Relaxed surfaces of SiAl2O5 (C2/c)

Miller indices refer to the conventional cell with roughly a = 9.3 Å, b = 4.7 Å, c = 6.6 Å, beta = 111.3°. A slab's termination, or an adsorbate's site, needn't be the most stable one. Unless it was free, the lattice is the bulk crystal's, which may come from another functional.

A (001) slab (16 Al, 40 O and 8 Si atoms), relaxed in r2SCAN:
64
Lattice="5.2473 0 0 -1.0922 8.3634 0 0 0 26.2095" pbc="T T F"
O 1.179 1.249 6.708
O 2.995 7.62 7.181
Si 0.184 0.182 7.377
O 3.537 2.893 7.518
O 0.01 7.198 7.747
Al 2.177 2.006 8.001
O 2.155 5.531 8.31
Al 3.876 6.146 8.371
Al 1.627 7.316 8.497
O 5.103 1.076 8.709
Al 4.73 2.977 8.721
O -0.353 4.811 8.936
O 2.712 0.649 9.103
O 1.267 3.15 9.167
Si 1.26 4.865 9.583
O 3.292 7.244 9.757
Si 4.175 0.6 10.118
O 0.968 6.541 10.228
O 4.138 2.377 10.386
O 2.523 4.743 10.75
O 0.419 0.62 11.029
Al 2.611 6.48 11.38
O 3.208 0.069 11.578
Al 0.507 2.323 11.607
O 0.039 4.155 11.596
Al 3.453 3.519 11.659
Al 0.296 7.644 11.683
O 4.233 6.47 12.147
O 2.175 2.335 12.177
O 1.327 6.242 12.768
O 4.524 2.031 12.909
Si -0.13 5.244 13.016
Si 3.011 1.146 13.194
O 3.605 4.359 13.3
O 1.554 0.147 13.441
O 0.707 4.054 14.033
O 2.804 8.282 14.062
Al 1.494 7.109 14.527
O 2.842 2.234 14.614
Al 4.676 2.87 14.55
Al 2.374 4.066 14.603
O -0.326 6.32 14.632
Al -0.821 8.272 14.83
O 2.463 5.77 15.18
O 0.359 1.646 15.459
O 3.991 4.012 15.824
O 0.822 8.211 15.981
Si 3.954 5.789 16.091
O 3.745 7.508 16.452
Si 1.621 1.524 16.626
O 1.615 3.239 17.043
O 0.17 5.74 17.106
O 3.235 1.578 17.274
Al 3.399 3.412 17.489
O 3.026 5.313 17.5
Al 0.163 7.436 17.712
Al 4.253 0.244 17.838
O 0.727 0.858 17.9
Al 0.705 4.383 18.208
O 1.78 7.554 18.462
O 4.592 3.496 18.692
Si 2.698 6.207 18.833
O 4.042 7.132 19.029
O 1.703 5.14 19.502

A (001) slab (8 Al, 20 O and 4 Si atoms), relaxed in r2SCAN with the first 13 atoms held:
32
Lattice="4.6694 0 0 -2.3347 4.6993 0 0 0 25.6106" pbc="T T F"
O 0.814 2.575 10.623
O 4.002 0.095 11.222
Al 0.046 4.148 11.721
O 3.209 2.839 11.864
Al 0.046 1.53 12.006
O 1.667 0.883 12.506
O 0.814 3.103 13.105
Si 2.335 2.219 13.4
O 3.856 1.334 13.695
O -1.667 3.554 14.294
Al -0.046 2.908 14.794
O 1.46 1.599 14.936
Al -0.046 0.29 15.079
O 3.407 0.739 6.855
O -0.958 3.981 7.538
Si 0.008 0.154 7.594
O 0.748 1.561 8.102
Al 2.35 0.803 8.364
O 1.451 4.102 8.836
Al -0.097 2.919 8.935
O 3.014 2.127 9.384
O -0.835 4.342 10.026
Si 2.344 3.432 10.368
O 0.712 4.306 15.626
O -0.895 1.901 16.179
Si 2.31 0.904 16.546
O -1.461 4.68 16.678
O 1.491 2.185 17.527
Al -0.264 1.937 17.903
Al 2.299 3.755 17.94
O 3.43 0.401 18.053
O -1.017 3.162 18.813

A (10-1) slab (32 Al, 80 O and 16 Si atoms), relaxed in r2SCAN:
128
Lattice="9.3387 0 0 4.6694 9.2529 0 0 0 26.4029" pbc="T T F"
O 10.707 3.302 6.906
O 5.593 7.898 6.916
O 3.898 2.321 7.622
O 8.468 2.08 7.746
O 7.866 6.701 7.707
O 12.452 6.964 7.691
Al 7.004 8.417 7.827
Al 9.351 3.837 7.894
O 1.829 0.952 8.11
Si 2.269 2.645 8.081
O 5.251 5.531 8.089
Si 4.734 7.28 8.145
O 6.329 0.93 8.231
Al 4.542 3.93 8.226
O 9.981 5.602 8.237
Al 11.801 8.589 8.3
O 8.738 8.735 8.431
O 7.605 4.113 8.494
Si 7.169 2.425 8.727
O 2.922 4.194 8.725
Si 9.179 7.043 8.696
O 13.439 8.832 8.783
Al 6.859 5.715 8.936
Al 4.627 1.127 8.979
Al 9.584 1.133 8.952
Al 11.621 5.807 9.035
O 10.163 2.922 9.312
O 5.597 2.956 9.294
O 6.177 7.522 9.288
O 10.735 7.605 9.344
O 3.336 1.887 10.134
O 3.679 6.526 10.149
O 8.428 6.567 10.133
O 7.885 1.95 10.169
O 6.157 5.482 10.747
O 0.864 0.882 10.77
O 5.518 0.874 10.823
O 10.814 5.52 10.841
Al 6.92 7.369 11.044
Al 4.709 2.698 11.14
Al 9.426 2.759 11.065
Al 11.632 7.344 11.172
O 4.004 4.329 11.398
O 8.662 4.355 11.384
O 7.686 8.956 11.382
O 12.333 8.98 11.403
Si 2.388 1.325 11.569
Si 4.619 5.949 11.568
Si 6.998 1.309 11.709
Si 9.342 5.93 11.715
O 5.313 7.527 11.838
O 1.699 2.905 11.856
O 6.331 2.909 11.894
O 9.997 7.535 11.912
Al 2.38 4.509 12.206
Al 7.031 4.522 12.172
Al 9.294 9.138 12.214
Al 4.644 9.151 12.158
O 7.79 6.383 12.447
O 3.87 1.735 12.5
O 8.551 1.763 12.457
O 12.474 6.365 12.509
O 1.479 0.731 13.174
O 6.138 0.732 13.229
O 5.536 5.357 13.174
O 10.194 5.357 13.229
O 3.122 4.325 13.946
O 7.804 4.353 13.903
O 13.207 8.976 13.893
O 8.553 8.958 13.955
Al 4.643 1.566 14.23
Al 9.293 1.579 14.197
Al 7.048 6.203 14.188
Al 11.699 6.19 14.245
O 5.342 3.18 14.509
O 9.975 3.183 14.547
O 6.345 7.807 14.491
O 11.029 7.814 14.565
Si 2.332 0.158 14.688
Si 4.676 4.779 14.694
Si 7.054 0.139 14.835
Si 9.286 4.764 14.834
O 3.011 1.733 15.019
O 7.669 1.759 15.005
O 4.009 6.362 14.999
O 8.657 6.385 15.021
Al 4.711 7.997 15.231
Al 2.248 3.329 15.338
Al 6.965 3.39 15.263
Al 9.423 7.972 15.359
O 0.859 0.568 15.562
O 6.155 5.214 15.58
O 10.809 5.207 15.633
O 5.517 0.607 15.656
O 3.788 4.138 16.234
O 8.337 4.201 16.269
O 7.915 8.774 16.27
O 12.664 8.815 16.254
O 6.076 3.132 17.108
O 10.849 3.166 17.091
O 5.608 7.736 17.059
O 10.165 7.819 17.115
Al 9.391 0.281 17.368
Al 7.046 4.961 17.424
Al 4.815 0.373 17.467
Al 11.428 4.955 17.451
O 12.243 6.51 17.62
O 8.752 1.894 17.678
Si 4.505 3.663 17.676
Si 7.164 8.299 17.707
O 4.068 1.975 17.909
O 7.604 6.606 17.972
Al 4.542 6.752 18.102
O 1.693 0.486 18.166
Al 7.132 2.158 18.177
O 5.344 5.158 18.171
O 6.422 0.558 18.313
Si 9.404 3.443 18.322
O 9.844 5.136 18.293
Si 11.608 8.061 18.258
Al 2.322 2.251 18.509
Al 9.339 6.924 18.576
O 3.205 4.008 18.657
O 13.23 8.378 18.712
O 8.477 8.64 18.696
O 7.776 3.768 18.781
O 10.305 2.786 19.497
O 10.75 7.443 19.487

A (31-4) slab (28 Al, 70 O and 14 Si atoms), relaxed in r2SCAN:
112
Lattice="8.4344 0 0 -0.0231 10.3643 0 0 0 25.5255" pbc="T T F"
O 1.952 8.127 6.97
O 1.786 0.226 7.602
O 5.996 6.638 7.568
O 0.447 2.395 7.849
O 7.558 4.475 7.856
O 1.005 5.796 7.976
Al 7.688 6.4 7.956
Si 1.185 9.154 7.998
Al 2.281 6.936 8.14
O 8.102 8.346 8.147
Al 2.228 1.798 8.247
O 2.359 3.712 8.165
Si 0.709 4.069 8.259
O 6.142 0.203 8.451
Al 7.584 1.357 8.46
O 4.09 1.992 8.486
Si 5.417 6.445 9.068
O 3.724 6.793 9.071
O 5.058 4.744 9.258
O 8.409 0.14 9.413
O 6.49 2.388 9.352
O 1.945 8.498 9.397
Al 3.729 3.51 9.501
Al 6.731 4.124 9.546
Al 7.004 9.207 9.463
Si 5.204 1.168 9.583
O 7.109 6.064 9.716
O 5.576 8.087 9.676
O 0.363 4.078 9.943
Al 3.857 8.565 9.866
O 3.952 10.315 9.933
O 2.056 2.021 10.084
O 2.733 4.33 10.796
O 4.454 2.231 10.853
O 6.343 0.266 10.962
O 1.261 6.627 10.962
O 8.1 8.609 10.996
Al 8.317 0.328 11.235
Al 2.989 0.853 11.19
Si 1.407 3.194 11.2
Al 8.208 5.596 11.17
Si 1.387 8.357 11.259
Al 2.947 5.984 11.427
O 3.159 8.003 11.428
O 1.603 10.065 11.424
O 0.072 2.102 11.526
O 6.682 4.251 11.456
O 4.796 6.186 11.673
O 0.68 4.377 12.297
O 7.232 6.44 12.437
O 2.437 2.388 12.49
O 4.16 0.41 12.583
O 5.728 8.748 12.568
Al 7.438 2.991 12.661
Si 5.939 0.111 12.763
Al 4.423 2.414 12.754
Si 5.927 5.293 12.763
Al 7.431 8.171 12.772
Al 4.417 7.594 12.865
O 7.695 10.176 12.942
O 6.127 1.838 12.958
O 0.983 8.198 13.035
O 4.623 4.145 13.089
O 2.74 6.209 13.228
O 7.059 4.399 13.853
O 3.348 8.484 14
O 1.818 0.521 14.101
O 0.262 2.583 14.098
Al 0.473 4.601 14.099
O 5.173 6.335 14.069
Si 2.033 2.229 14.266
Si 2.014 7.391 14.326
Al 0.432 9.733 14.336
Al 3.538 10.258 14.291
Al 3.647 4.99 14.355
O 3.755 1.977 14.53
O 2.159 3.959 14.564
O 5.512 10.319 14.563
O 0.687 6.255 14.729
O 7.401 8.354 14.673
O 1.364 8.565 15.442
O 7.903 0.271 15.592
O 3.057 6.508 15.582
Al 7.998 2.021 15.659
O 6.279 2.499 15.849
O 4.746 4.521 15.809
Si 6.651 9.417 15.943
Al 5.124 6.462 15.979
Al 8.126 7.076 16.025
O 3.469 0.082 16.112
Al 4.851 1.379 16.062
O 1.476 2.088 16.128
O 5.365 8.197 16.174
O 6.797 5.842 16.267
O 8.131 3.792 16.455
Si 6.438 4.14 16.457
O 7.765 8.593 17.039
O 5.736 0.019 17.075
Al 4.271 9.229 17.065
Si 2.712 6.517 17.267
Al 1.193 8.788 17.279
O 3.753 2.239 17.379
Al 1.139 3.65 17.386
O 1.061 6.874 17.361
Si 2.236 1.432 17.527
O 2.416 4.789 17.55
Al 4.167 4.186 17.57
O 4.297 6.111 17.669
O 2.973 8.191 17.676
O 1.635 10.36 17.923
O 5.859 3.948 17.958
O 1.469 2.459 18.555

A (11-2) slab (16 Al, 40 O and 8 Si atoms), relaxed in r2SCAN:
64
Lattice="5.2473 0 0 -1.1293 9.5111 0 0 0 24.7441" pbc="T T F"
O -0.146 6.648 6.854
O 4.027 9.373 7.449
O 1.244 8.681 7.501
Si -0.238 8.041 7.721
O 4.374 2.152 7.834
Al 3.425 0.468 7.915
Al 0.332 5.381 7.949
O 2.089 1.811 8.067
O 1.803 4.339 8.118
O 4.072 4.604 8.339
Si 3.134 3.134 8.381
Al 0.54 1.17 8.706
Al 2.798 5.841 8.861
O 3.783 7.319 8.87
O 1.081 6.486 9.18
O 4.017 0.457 9.711
O -0.007 9.237 9.767
O 3.118 3.039 10.118
O 0.384 2.245 10.234
Al 3.672 8.353 10.37
O 2.579 5.363 10.613
Al 1.432 3.575 10.742
O 0.204 4.865 10.86
Si 1.121 6.402 10.967
Si 4.287 1.507 11.063
O 2.047 7.863 11.074
O -0.353 7.303 11.398
Al 0.703 9.08 11.435
Al 3.854 4.393 11.479
O 2.756 1.092 11.754
O 5.205 0.301 11.941
O 4.416 2.811 12.296
O 2.068 3.637 12.448
O 1.279 6.147 12.803
O 3.728 5.356 12.99
Al 2.63 2.055 13.265
Al -0.596 6.879 13.309
O 0.46 8.656 13.347
Si 2.197 4.942 13.681
O 3.307 8.096 13.67
Si 0.116 0.046 13.777
O 1.032 1.584 13.884
Al -0.196 2.874 14.002
O 3.905 1.085 14.131
Al 1.682 7.606 14.374
O 0.852 4.203 14.51
O 3.365 3.409 14.626
O 2.467 5.991 15.033
O 0.114 6.722 14.977
O -0.974 9.473 15.565
Al 3.685 0.607 15.883
O 1.571 8.641 15.874
Al 0.696 5.278 16.038
O 2.411 1.844 16.405
Si 3.35 3.314 16.363
O 4.68 2.109 16.626
O 4.394 4.637 16.677
Al 0.904 1.067 16.795
Al 3.058 5.98 16.829
O 2.109 4.296 16.91
Si 0.345 7.918 17.023
O 4.11 7.278 17.243
O 1.327 6.586 17.295
O 0.252 9.311 17.89
